Relaxed structures: C2/m CuAl(11-2) on P63/mmc Sc2O2S(0001)

2 cells of CuAl(11-2) on 10 of Sc2O2S(0001), with [1-10] along [1-100]; the film is strained by +3.3% and −3.1% in the plane and +0.3% along its normal. The learned potential PET-MAD placed the film on the substrate, for up to three pairs of terminations. DFT then relaxed up to 6 Å on each side of the interface, with the rest of the substrate held and the rest of the film rigid, and the same atoms of each slab alone.

The interface (50 Al, 50 Cu, 60 O, 30 S and 60 Sc atoms), relaxed in r2SCAN+rVV10:
250
Lattice="0 6.1096 0 -17.6369 0 0 0 0 44.8" pbc="T T F"
O -14.112 2.038 7.122
O -10.585 2.038 7.122
O -7.058 2.038 7.122
O -3.53 2.038 7.122
O -0.003 2.038 7.122
O -15.876 5.092 7.122
O -12.348 5.092 7.122
O -8.821 5.092 7.122
O -5.294 5.092 7.122
O -1.766 5.092 7.122
Sc -15.877 1.018 7.699
Sc -12.35 1.018 7.699
Sc -8.823 1.018 7.699
Sc -5.295 1.018 7.699
Sc -1.768 1.018 7.699
Sc -14.114 4.072 7.699
Sc -10.586 4.072 7.699
Sc -7.059 4.072 7.699
Sc -3.532 4.072 7.699
Sc -0.004 4.072 7.699
S -15.877 3.054 9.482
S -12.35 3.054 9.482
S -8.822 3.054 9.482
S -5.295 3.054 9.482
S -1.768 3.054 9.482
S -14.114 6.109 9.482
S -10.586 6.109 9.482
S -7.059 6.109 9.482
S -3.531 6.109 9.482
S -0.004 6.109 9.482
Sc -15.877 1.016 11.27
Sc -12.349 1.016 11.27
Sc -8.822 1.016 11.27
Sc -5.295 1.016 11.27
Sc -1.767 1.016 11.27
Sc -14.113 4.071 11.27
Sc -10.586 4.071 11.27
Sc -7.058 4.071 11.27
Sc -3.531 4.071 11.27
Sc -0.003 4.071 11.27
O -14.114 2.036 11.786
O -10.586 2.036 11.786
O -7.059 2.036 11.786
O -3.532 2.036 11.786
O -0.004 2.036 11.786
O -15.877 5.091 11.786
O -12.35 5.091 11.786
O -8.823 5.091 11.786
O -5.295 5.091 11.786
O -1.768 5.091 11.786
O -15.873 1.018 13.417
O -12.346 1.018 13.417
O -8.818 1.018 13.417
O -5.291 1.018 13.417
O -1.764 1.018 13.417
O -14.11 4.073 13.417
O -10.582 4.073 13.417
O -7.055 4.073 13.417
O -3.527 4.073 13.417
O 0 4.073 13.417
Sc -14.11 2.036 13.94
Sc -10.582 2.036 13.94
Sc -7.055 2.036 13.94
Sc -3.527 2.036 13.94
Sc 0 2.036 13.94
Sc -15.873 5.091 13.94
Sc -12.346 5.091 13.94
Sc -8.818 5.091 13.94
Sc -5.291 5.091 13.94
Sc -1.764 5.091 13.94
S -14.11 0 15.733
S -10.582 0 15.733
S -7.055 0 15.733
S -3.527 0 15.733
S 0 0 15.733
S -15.873 3.055 15.733
S -12.346 3.055 15.733
S -8.818 3.055 15.733
S -5.291 3.055 15.733
S -1.764 3.055 15.733
Sc -14.11 2.036 17.525
Sc -10.582 2.036 17.525
Sc -7.055 2.036 17.525
Sc -3.527 2.036 17.525
Sc 0 2.036 17.525
Sc -15.873 5.091 17.525
Sc -12.346 5.091 17.525
Sc -8.818 5.091 17.525
Sc -5.291 5.091 17.525
Sc -1.764 5.091 17.525
O -15.873 1.018 18.049
O -12.346 1.018 18.049
O -8.818 1.018 18.049
O -5.291 1.018 18.049
O -1.764 1.018 18.049
O -14.11 4.073 18.049
O -10.582 4.073 18.049
O -7.055 4.073 18.049
O -3.527 4.073 18.049
O 0 4.073 18.049
O -0.007 2.029 19.647
O -14.111 2.034 19.653
O -10.572 2.027 19.7
O -7.054 2.028 19.691
O -3.521 2.033 19.665
O -15.878 5.083 19.654
O -12.315 5.11 19.688
O -8.829 5.094 19.73
O -5.289 5.088 19.674
O -1.767 5.08 19.663
Sc -15.877 1.01 20.162
Sc -12.355 1.036 20.189
Sc -8.814 1.03 20.232
Sc -5.282 1.016 20.175
Sc -1.75 1.01 20.167
Sc -17.631 4.062 20.169
Sc -14.102 4.07 20.17
Sc -10.58 4.059 20.246
Sc -7.062 4.058 20.219
Sc -3.523 4.065 20.17
S -15.928 3.014 21.921
S -12.386 3.107 21.943
S -14.137 6.102 21.915
S -0.008 6.094 21.938
S -3.468 0.006 21.959
S -1.716 3.011 21.974
S -5.232 3.069 21.971
S -6.971 6.059 22.003
S -8.831 2.984 22.087
S -10.603 0.066 22.19
Sc -15.895 0.879 23.678
Sc -5.177 1.032 23.663
Sc -12.496 1.147 23.72
Sc -14.22 4.028 23.671
Sc -3.369 4.111 23.706
Sc -8.588 0.841 23.845
Sc -1.71 0.95 23.768
Sc -17.606 4.018 23.76
Sc -6.987 4.011 23.843
O -14.316 2.045 24.201
Sc -10.707 4.39 24.168
O -15.921 5.002 24.205
O -1.647 5.075 24.22
O -6.855 1.997 24.275
O -3.416 2.132 24.35
O -8.669 4.977 24.263
O -5.068 5.085 24.372
O -12.728 5.237 24.446
O -17.597 1.9 24.472
O -11.503 2.622 24.712
Cu -14.558 1.538 26.163
Cu -6.142 1.457 26.205
Al -3.636 1.999 26.207
Al -4.755 5.543 26.185
Al -13.05 5.686 26.242
Al -17.288 1.724 26.335
Al -12.005 2.172 26.398
Cu -10.558 0.111 26.622
Cu -2.08 0.086 26.614
Al -8.552 1.563 26.724
Cu -15.82 5.573 26.744
Cu -7.15 5.462 27.015
Al -0.453 4.248 27.075
Al -9.235 4.184 27.171
Al -14.361 3.55 27.433
Cu -3.165 4.156 27.401
Al -5.77 3.425 27.499
Cu -11.747 4.265 27.641
Cu -1.644 2.213 27.843
Cu -10.373 2.229 28.207
Cu -0.169 0.273 28.408
Al -15.108 1.062 28.529
Cu -9.011 0.203 28.698
Al -6.38 1.007 28.666
Al -2.722 0.219 28.979
Al -11.523 0.252 29.021
Cu -4.91 5.076 29.114
Al -16.273 4.707 29.19
Cu -13.698 5.114 29.163
Al -7.473 4.662 29.349
Cu -1.286 4.213 29.426
Al -3.462 2.94 29.533
Al -12.301 2.963 29.614
Cu -10.062 4.225 29.583
Al -17.428 2.205 29.871
Al -8.572 2.165 30.01
Cu -6.002 2.945 30.042
Cu -14.853 2.972 30
Cu -4.553 0.971 30.55
Cu -13.397 0.989 30.553
Cu -11.971 5.106 31.138
Cu -3.132 5.099 31.099
Al -0.539 5.875 31.101
Al -9.375 5.873 31.206
Al -14.514 5.124 31.543
Al -5.696 5.124 31.543
Cu -16.687 3.808 31.675
Cu -7.869 3.808 31.675
Al -10.474 3.395 31.831
Al -1.655 3.395 31.831
Cu -13.08 2.981 31.988
Cu -4.261 2.981 31.988
Al -15.253 1.663 32.118
Al -6.434 1.663 32.118
Al -11.621 0.928 32.509
Al -2.802 0.928 32.509
Cu -9.009 1.689 32.543
Cu -0.19 1.689 32.543
Cu -16.393 5.809 33.067
Cu -7.574 5.809 33.067
Cu -14.948 3.81 33.594
Cu -6.13 3.81 33.594
Al -12.322 4.601 33.669
Al -3.504 4.601 33.669
Al -17.509 3.848 34.077
Al -8.691 3.848 34.077
Cu -10.888 2.537 34.185
Cu -2.07 2.537 34.185
Al -13.439 2.167 34.385
Al -4.62 2.167 34.385
Cu -16.06 1.694 34.483
Cu -7.241 1.694 34.483
Al -9.427 0.381 34.629
Al -0.609 0.381 34.629
Al -14.584 5.78 34.941
Al -5.766 5.78 34.941
Cu -11.986 0.41 35.041
Cu -3.168 0.41 35.041
Cu -10.63 4.507 35.657
Cu -1.811 4.507 35.657
Cu -9.142 2.544 36.114
Cu -0.323 2.544 36.114
Al -15.376 3.332 36.126
Al -6.558 3.332 36.126
Cu -13.935 1.288 36.664
Cu -5.117 1.288 36.664
Al -11.613 2.422 36.715
Al -2.794 2.422 36.715
Cu -10.155 0.458 36.986
Cu -1.337 0.458 36.986
Al -16.428 1.013 37.044
Al -7.609 1.013 37.044
Al -17.436 4.693 37.136
Al -8.617 4.693 37.136
Al -12.409 5.431 37.262
Al -3.591 5.431 37.262
Cu -14.967 5.302 37.413
Cu -6.149 5.302 37.413
Cu -13.541 3.391 37.749
Cu -4.723 3.391 37.749

The strained slab of C2/m CuAl(11-2) alone (50 Al and 50 Cu atoms), relaxed in r2SCAN+rVV10:
100
Lattice="0 6.1096 0 -17.6369 0 0 0 0 25.6" pbc="T T F"
Cu -14.752 1.377 7.063
Cu -5.934 1.377 7.063
Al -13.31 5.622 7.279
Al -4.491 5.622 7.279
Al -17.166 1.579 7.43
Al -8.349 1.578 7.429
Al -12.403 2.029 7.397
Al -3.584 2.029 7.397
Cu -10.731 0.12 7.473
Cu -1.913 0.12 7.473
Cu -15.912 5.466 7.724
Cu -7.093 5.466 7.724
Al -9.248 4.219 7.801
Al -0.43 4.219 7.801
Al -14.628 3.418 8.225
Al -5.808 3.418 8.225
Cu -11.77 4.178 8.322
Cu -2.952 4.178 8.321
Cu -10.339 2.198 8.771
Cu -1.521 2.198 8.771
Cu -9.001 0.188 9.404
Cu -0.183 0.188 9.403
Al -15.135 0.947 9.499
Al -6.317 0.948 9.499
Al -11.537 0.212 9.795
Al -2.719 0.212 9.795
Cu -13.704 5.025 9.902
Cu -4.886 5.025 9.902
Al -16.31 4.604 10.071
Al -7.492 4.603 10.07
Cu -10.069 4.167 10.28
Cu -1.25 4.167 10.28
Al -12.273 2.893 10.359
Al -3.454 2.893 10.359
Al -17.42 2.13 10.758
Al -8.602 2.13 10.759
Cu -14.825 2.915 10.833
Cu -6.006 2.915 10.833
Cu -13.364 0.927 11.384
Cu -4.545 0.928 11.384
Cu -11.955 5.048 11.897
Cu -3.137 5.048 11.897
Al -9.361 5.819 11.95
Al -0.543 5.819 11.95
Al -14.509 5.072 12.335
Al -5.691 5.072 12.335
Cu -16.682 3.755 12.467
Cu -7.864 3.755 12.467
Al -10.468 3.343 12.623
Al -1.65 3.343 12.623
Cu -13.075 2.928 12.78
Cu -4.256 2.928 12.78
Al -15.247 1.611 12.91
Al -6.429 1.611 12.91
Al -11.615 0.875 13.301
Al -2.797 0.875 13.301
Cu -9.003 1.636 13.335
Cu -0.185 1.636 13.335
Cu -16.388 5.757 13.859
Cu -7.569 5.757 13.859
Cu -14.943 3.758 14.386
Cu -6.125 3.758 14.386
Al -12.317 4.549 14.461
Al -3.499 4.549 14.461
Al -17.504 3.796 14.869
Al -8.685 3.796 14.869
Cu -10.883 2.484 14.977
Cu -2.064 2.484 14.977
Al -13.433 2.114 15.177
Al -4.615 2.114 15.177
Cu -16.054 1.641 15.275
Cu -7.236 1.641 15.275
Al -9.421 0.328 15.421
Al -0.603 0.328 15.421
Al -14.579 5.728 15.733
Al -5.76 5.728 15.733
Cu -11.981 0.358 15.833
Cu -3.162 0.358 15.833
Cu -10.624 4.454 16.449
Cu -1.806 4.454 16.449
Cu -9.136 2.491 16.906
Cu -0.318 2.491 16.906
Al -15.371 3.279 16.918
Al -6.552 3.279 16.918
Cu -13.93 1.236 17.457
Cu -5.111 1.236 17.457
Al -11.607 2.369 17.506
Al -2.789 2.369 17.506
Cu -10.15 0.405 17.778
Cu -1.331 0.405 17.778
Al -16.422 0.96 17.836
Al -7.604 0.96 17.836
Al -17.43 4.64 17.927
Al -8.612 4.64 17.927
Al -12.404 5.378 18.054
Al -3.586 5.378 18.054
Cu -14.962 5.25 18.205
Cu -6.144 5.25 18.205
Cu -13.536 3.339 18.541
Cu -4.717 3.339 18.541

The interface (50 Al, 50 Cu, 60 O, 30 S and 60 Sc atoms), relaxed in r2SCAN+rVV10:
250
Lattice="0 6.1096 0 -17.6369 0 0 0 0 44.8" pbc="T T F"
O -14.112 2.038 7.216
O -10.585 2.038 7.216
O -7.058 2.038 7.216
O -3.53 2.038 7.216
O -0.003 2.038 7.216
O -15.876 5.092 7.216
O -12.348 5.092 7.216
O -8.821 5.092 7.216
O -5.294 5.092 7.216
O -1.766 5.092 7.216
Sc -15.877 1.018 7.793
Sc -12.35 1.018 7.793
Sc -8.823 1.018 7.793
Sc -5.295 1.018 7.793
Sc -1.768 1.018 7.793
Sc -14.114 4.072 7.793
Sc -10.586 4.072 7.793
Sc -7.059 4.072 7.793
Sc -3.532 4.072 7.793
Sc -0.004 4.072 7.793
S -15.877 3.054 9.576
S -12.35 3.054 9.576
S -8.822 3.054 9.576
S -5.295 3.054 9.576
S -1.768 3.054 9.576
S -14.114 6.109 9.576
S -10.586 6.109 9.576
S -7.059 6.109 9.576
S -3.531 6.109 9.576
S -0.004 6.109 9.576
Sc -15.877 1.016 11.364
Sc -12.349 1.016 11.364
Sc -8.822 1.016 11.364
Sc -5.295 1.016 11.364
Sc -1.767 1.016 11.364
Sc -14.113 4.071 11.364
Sc -10.586 4.071 11.364
Sc -7.058 4.071 11.364
Sc -3.531 4.071 11.364
Sc -0.003 4.071 11.364
O -14.114 2.036 11.88
O -10.586 2.036 11.88
O -7.059 2.036 11.88
O -3.532 2.036 11.88
O -0.004 2.036 11.88
O -15.877 5.091 11.88
O -12.35 5.091 11.88
O -8.823 5.091 11.88
O -5.295 5.091 11.88
O -1.768 5.091 11.88
O -15.873 1.018 13.511
O -12.346 1.018 13.511
O -8.818 1.018 13.511
O -5.291 1.018 13.511
O -1.764 1.018 13.511
O -14.11 4.073 13.511
O -10.582 4.073 13.511
O -7.055 4.073 13.511
O -3.527 4.073 13.511
O 0 4.073 13.511
Sc -14.11 2.036 14.034
Sc -10.582 2.036 14.034
Sc -7.055 2.036 14.034
Sc -3.527 2.036 14.034
Sc 0 2.036 14.034
Sc -15.873 5.091 14.034
Sc -12.346 5.091 14.034
Sc -8.818 5.091 14.034
Sc -5.291 5.091 14.034
Sc -1.764 5.091 14.034
S -14.11 0 15.827
S -10.582 0 15.827
S -7.055 0 15.827
S -3.527 0 15.827
S 0 0 15.827
S -15.873 3.055 15.827
S -12.346 3.055 15.827
S -8.818 3.055 15.827
S -5.291 3.055 15.827
S -1.764 3.055 15.827
Sc -14.11 2.036 17.619
Sc -10.582 2.036 17.619
Sc -7.055 2.036 17.619
Sc -3.527 2.036 17.619
Sc 0 2.036 17.619
Sc -15.873 5.091 17.619
Sc -12.346 5.091 17.619
Sc -8.818 5.091 17.619
Sc -5.291 5.091 17.619
Sc -1.764 5.091 17.619
O -15.873 1.018 18.143
O -12.346 1.018 18.143
O -8.818 1.018 18.143
O -5.291 1.018 18.143
O -1.764 1.018 18.143
O -14.11 4.073 18.143
O -10.582 4.073 18.143
O -7.055 4.073 18.143
O -3.527 4.073 18.143
O 0 4.073 18.143
O -12.34 5.089 19.738
O -14.115 2.03 19.753
O -10.568 2.035 19.757
O -7.045 2.032 19.777
O -3.529 2.024 19.788
O -0.018 2.028 19.781
O -15.891 5.1 19.758
O -8.805 5.086 19.756
O -5.28 5.083 19.782
O -1.781 5.084 19.776
Sc -15.87 1.02 20.271
Sc -12.339 1.013 20.265
Sc -8.814 1.006 20.28
Sc -5.299 1.006 20.308
Sc -1.77 1.006 20.298
Sc -14.111 4.073 20.277
Sc -10.585 4.075 20.264
Sc -7.049 4.073 20.298
Sc -3.53 4.059 20.306
Sc -0.004 4.071 20.296
S -15.867 3.093 22.039
S -12.348 3.079 22.027
S -14.062 6.066 22.013
S -10.578 6.086 22.018
S -5.289 3.012 22.132
S -8.798 3.075 22.07
S -7.057 6.062 22.083
S -0.058 6.053 22.083
S -1.811 3.065 22.152
S -3.537 6.08 22.152
Sc -15.788 1.023 23.664
Sc -12.329 1.024 23.754
Sc -8.851 1.086 23.803
Sc -10.587 3.975 23.767
Sc -5.383 0.928 23.928
Sc -1.756 0.989 23.885
Sc -3.633 4.026 23.901
Sc -14.118 4.014 23.991
Sc -7.071 3.983 24.012
Sc -17.617 4.062 23.965
O -17.625 2.004 24.162
O -14.025 1.98 24.24
O -7.077 1.932 24.321
O -10.628 2.004 24.259
O -15.838 5.168 24.296
O -8.91 5.206 24.431
O -5.345 5.015 24.487
O -12.256 5.087 24.506
O -3.531 1.882 24.591
O -1.899 5.11 24.711
Cu -16.858 2.042 25.914
Al -9.117 4.981 26.224
Cu -15.582 5.943 26.198
Al -11.99 4.786 26.337
Al -3.561 2.183 26.46
Cu -5.21 4.024 26.523
Al -2.332 4.759 26.527
Cu -7.665 3.212 26.788
Cu -14.275 3.981 26.838
Cu -10.244 2.943 26.933
Cu -1.199 2.708 27.215
Al -16.697 4.043 27.195
Al -12.671 2.308 27.26
Cu -5.921 1.71 27.382
Al -8.661 1.077 27.569
Cu -15.18 1.851 27.59
Al -17.407 0.588 27.694
Cu -11.142 0.537 27.791
Cu -7.024 5.343 27.752
Al -4.577 5.905 27.918
Cu -2.295 0.666 27.986
Al -13.732 5.963 28.017
Cu -9.575 4.849 28.665
Cu -0.91 4.755 28.654
Al -5.672 3.546 29.061
Cu -17.128 2.75 29.216
Cu -8.246 2.872 29.19
Al -14.505 3.525 29.278
Al -10.796 2.763 29.418
Al -2.045 2.772 29.526
Cu -4.226 1.529 29.642
Al -6.764 1.043 29.665
Cu -12.985 1.506 29.701
Al -15.602 1.07 29.891
Cu -9.365 0.719 30.027
Cu -0.577 0.648 30.051
Al -11.531 5.512 30.065
Al -2.774 5.524 30.117
Al -16.718 4.721 30.528
Al -7.833 4.758 30.532
Cu -14.086 5.495 30.577
Cu -5.287 5.498 30.575
Cu -12.627 3.527 31.088
Cu -3.869 3.524 31.067
Cu -11.231 1.548 31.656
Cu -2.412 1.548 31.656
Al -17.433 2.31 31.689
Al -8.615 2.31 31.689
Al -13.805 1.573 32.079
Al -4.987 1.573 32.079
Cu -15.978 0.256 32.211
Cu -7.16 0.256 32.211
Al -9.764 5.953 32.367
Al -0.946 5.953 32.367
Cu -12.371 5.539 32.524
Cu -3.552 5.539 32.524
Al -14.543 4.221 32.654
Al -5.725 4.221 32.654
Al -10.876 3.466 33.026
Al -2.058 3.466 33.026
Cu -17.096 4.246 33.071
Cu -8.277 4.246 33.071
Cu -15.677 2.255 33.571
Cu -6.858 2.255 33.571
Cu -14.208 0.253 34.148
Cu -5.389 0.253 34.148
Al -11.667 1.065 34.231
Al -2.849 1.065 34.231
Al -16.765 0.285 34.619
Al -7.946 0.285 34.619
Cu -10.157 5.102 34.665
Cu -1.339 5.102 34.665
Al -12.756 4.599 34.861
Al -3.938 4.599 34.861
Cu -15.339 4.283 35.04
Cu -6.521 4.283 35.04
Al -17.471 2.936 35.183
Al -8.653 2.936 35.183
Cu -11.149 3.007 35.607
Cu -2.331 3.007 35.607
Al -14.425 2.09 35.743
Al -5.607 2.09 35.743
Cu -9.926 0.941 36.178
Cu -1.107 0.941 36.178
Cu -17.287 5.083 36.645
Cu -8.469 5.083 36.645
Al -14.436 5.794 36.818
Al -5.617 5.794 36.818
Al -12.184 1.358 37.121
Al -3.365 1.358 37.121
Cu -13.19 3.68 37.137
Cu -4.371 3.68 37.137
Al -11.001 5.01 37.153
Al -2.183 5.01 37.153
Al -16.607 1.161 37.433
Al -7.788 1.161 37.433
Cu -9.428 3.026 37.534
Cu -0.61 3.026 37.534
Al -15.695 3.575 37.657
Al -6.877 3.575 37.657

The strained slab of C2/m CuAl(11-2) alone (50 Al and 50 Cu atoms), relaxed in r2SCAN+rVV10:
100
Lattice="0 6.1096 0 -17.6369 0 0 0 0 25.6" pbc="T T F"
Cu -16.835 1.942 6.83
Al -9.228 4.901 7.213
Cu -15.493 5.991 7.366
Cu -7.729 3.156 7.767
Cu -14.197 3.995 7.812
Al -11.781 4.677 7.812
Cu -5.281 3.825 7.938
Al -16.706 4.015 8.012
Al -3.723 2.027 8.051
Al -2.746 4.488 8.107
Cu -1.201 2.612 8.186
Cu -10.195 2.813 8.177
Al -12.677 2.215 8.263
Al -8.638 0.946 8.559
Cu -6.135 1.614 8.603
Cu -15.151 1.892 8.618
Al -17.428 0.581 8.69
Cu -7.16 5.153 9.041
Cu -11.12 0.596 9.05
Al -13.725 5.948 9.127
Cu -2.263 0.541 9.159
Al -4.759 5.828 9.154
Cu -0.826 4.688 9.684
Cu -9.664 4.793 9.734
Cu -17.08 2.73 10.217
Cu -8.24 2.828 10.194
Al -14.485 3.513 10.3
Al -5.684 3.433 10.354
Al -2.013 2.708 10.578
Al -10.825 2.77 10.579
Cu -13.002 1.486 10.788
Cu -4.2 1.463 10.756
Al -15.604 1.023 10.912
Al -6.83 0.96 10.851
Cu -0.545 0.594 11.128
Cu -9.409 0.683 11.089
Al -2.741 5.41 11.22
Al -11.574 5.459 11.184
Al -16.717 4.655 11.617
Al -7.924 4.697 11.637
Cu -5.28 5.449 11.709
Cu -14.114 5.454 11.672
Cu -12.658 3.48 12.198
Cu -3.849 3.459 12.208
Cu -11.245 1.49 12.745
Cu -2.426 1.49 12.745
Al -17.447 2.252 12.779
Al -8.629 2.252 12.779
Al -13.819 1.515 13.169
Al -5.001 1.515 13.169
Cu -15.992 0.198 13.3
Cu -7.174 0.198 13.3
Al -9.778 5.895 13.457
Al -0.96 5.895 13.457
Cu -12.385 5.481 13.614
Cu -3.566 5.481 13.614
Al -14.557 4.163 13.743
Al -5.739 4.163 13.743
Al -10.89 3.408 14.115
Al -2.072 3.408 14.115
Cu -17.11 4.188 14.16
Cu -8.292 4.188 14.16
Cu -15.691 2.197 14.66
Cu -6.872 2.197 14.66
Cu -14.222 0.194 15.238
Cu -5.403 0.194 15.238
Al -11.681 1.006 15.321
Al -2.863 1.006 15.321
Al -16.779 0.227 15.709
Al -7.96 0.227 15.709
Cu -10.171 5.044 15.755
Cu -1.353 5.044 15.755
Al -12.77 4.541 15.95
Al -3.952 4.541 15.95
Cu -15.353 4.225 16.129
Cu -6.535 4.225 16.129
Al -17.485 2.878 16.272
Al -8.667 2.878 16.272
Cu -11.164 2.949 16.696
Cu -2.345 2.949 16.696
Al -14.44 2.032 16.833
Al -5.621 2.032 16.833
Cu -9.94 0.882 17.268
Cu -1.121 0.882 17.268
Cu -17.301 5.025 17.735
Cu -8.483 5.025 17.735
Al -14.45 5.735 17.908
Al -5.632 5.735 17.908
Al -12.198 1.3 18.211
Al -3.379 1.3 18.211
Cu -13.204 3.622 18.226
Cu -4.386 3.622 18.226
Al -11.015 4.952 18.243
Al -2.197 4.952 18.243
Al -16.621 1.103 18.522
Al -7.803 1.103 18.522
Cu -9.443 2.968 18.623
Cu -0.624 2.968 18.623
Al -15.709 3.517 18.747
Al -6.891 3.517 18.747
